Relaxed surfaces of Ag2HgSnTe4 (I-4)

Miller indices refer to the conventional cell with roughly a = 6.5 Å, c = 12.6 Å. A slab's termination, or an adsorbate's site, needn't be the most stable one. Unless it was free, the lattice is the bulk crystal's, which may come from another functional.

A (101) slab (4 Ag, 2 Hg, 2 Sn and 8 Te atoms), relaxed in r2SCAN+rVV10 with the first 6 atoms held:
16
Lattice="6.4591 0 0 -3.2296 7.1634 0 0 0 25.2345" pbc="T T F"
Te 4.814 3.571 10.781
Hg 0 1.398 11.524
Te 1.586 6.386 12.269
Ag 3.23 4.251 12.965
Te 1.645 2.09 13.714
Ag 0 7.105 14.407
Te 1.028 4.968 7.632
Ag 3.107 6.418 8.356
Ag 2.831 3.516 8.991
Te 1.752 0.851 9.308
Sn -0.026 5.749 10.089
Te -1.551 4.921 15.046
Sn -0.061 2.682 15.87
Te 4.648 0.695 16.68
Hg 2.669 5.408 16.658
Te 1.535 3.291 17.977

A (101) slab (4 Ag, 2 Hg, 2 Sn and 8 Te atoms), relaxed in r2SCAN+rVV10 with the first 8 atoms held:
16
Lattice="6.4591 0 0 -3.2296 7.1634 0 0 0 25.2345" pbc="T T F"
Te 1.028 4.968 6.382
Ag 3.107 6.418 7.106
Ag 2.831 3.516 7.741
Te 1.752 0.851 8.058
Sn -0.026 5.749 8.839
Te 4.814 3.571 9.531
Hg 0 1.398 10.274
Te 1.586 6.386 11.019
Ag 3.206 4.216 11.733
Te 1.607 2.076 12.45
Ag 3.384 0.1 13.276
Te -1.477 5.027 13.695
Sn -0.028 2.797 14.622
Hg 2.795 5.518 15.339
Te 4.744 0.799 15.533
Te 1.604 3.441 16.686

A (101) slab with CO added as an adsorbate (4 Ag, 1 C, 2 Hg, 1 O, 2 Sn and 8 Te atoms), relaxed in r2SCAN+rVV10 with the first 8 atoms held:
18
Lattice="6.4591 0 0 -3.2296 7.1634 0 0 0 25.2345" pbc="T T F"
Te 1.535 3.291 6.007
Te 4.648 0.695 7.305
Hg 2.669 5.408 7.327
Sn -0.061 2.682 8.115
Te -1.551 4.921 8.939
Ag 0 7.105 9.578
Te 1.645 2.09 10.27
Ag 3.23 4.251 11.019
Te 1.634 6.411 11.726
Hg 0.033 1.469 12.459
Te 4.752 3.598 13.248
Sn 0.032 5.701 13.873
Te 1.832 0.833 14.644
Ag 3.269 3.289 15.562
Ag 3.222 6.362 15.604
Te 1.143 4.9 16.29
C 4.516 2.403 17.083
O 5.236 1.759 17.668

A (101) slab with CO added as an adsorbate (4 Ag, 1 C, 2 Hg, 1 O, 2 Sn and 8 Te atoms), relaxed in r2SCAN+rVV10 with the first 8 atoms held:
18
Lattice="6.4591 0 0 -3.2296 7.1634 0 0 0 25.2345" pbc="T T F"
Te 1.028 4.968 6.382
Ag 3.107 6.418 7.106
Ag 2.831 3.516 7.741
Te 1.752 0.851 8.058
Sn -0.026 5.749 8.839
Te 4.814 3.571 9.531
Hg 0 1.398 10.274
Te 1.586 6.386 11.019
Ag 3.172 4.197 11.707
Te 1.617 2.045 12.457
Ag 3.384 0.064 13.308
Te -1.483 4.991 13.655
Sn -0.025 2.788 14.616
Hg 2.861 5.488 15.377
Te 4.778 0.772 15.541
Te 1.564 3.462 16.708
C -1.603 6.122 17.632
O -0.947 6.69 18.349

A (101) slab (4 Ag, 2 Hg, 2 Sn and 8 Te atoms), relaxed in r2SCAN+rVV10 with the first 8 atoms held:
16
Lattice="6.4591 0 0 -3.2296 7.1634 0 0 0 25.2345" pbc="T T F"
Te 1.535 3.291 6.007
Te 4.648 0.695 7.305
Hg 2.669 5.408 7.327
Sn -0.061 2.682 8.115
Te -1.551 4.921 8.939
Ag 0 7.105 9.578
Te 1.645 2.09 10.27
Ag 3.23 4.251 11.019
Te 1.578 6.369 11.746
Hg 0.101 1.302 12.445
Te 4.844 3.531 13.169
Sn -0.033 5.709 13.918
Te 1.772 0.826 14.713
Ag 2.853 3.505 14.951
Ag 3.114 6.395 15.644
Te 1.049 4.919 16.356
